Relaxed crystal structures

Nb4Co5Sb5 (I-4), relaxed in r2SCAN:
{"group": "I-4", "cell": {"a": 9.275, "c": 5.918}, "sites": [["Nb", "8g", 0.199, 0.4037, -0.0052], ["Co", "2c", 0, 0.5, 0.25], ["Co", "8g", 0.2132, 0.8925, 0.2724], ["Sb", "2b", 0, 0, 0.5], ["Sb", "8g", 0.218, 0.4088, 0.4939]]}

NbReTe (F-43m), relaxed in r2SCAN:
{"group": "F-43m", "cell": {"a": 6.236}, "sites": [["Nb", "4a", 0, 0, 0], ["Re", "4c", 0.25, 0.25, 0.25], ["Te", "4b", 0.5, 0.5, 0.5]]}
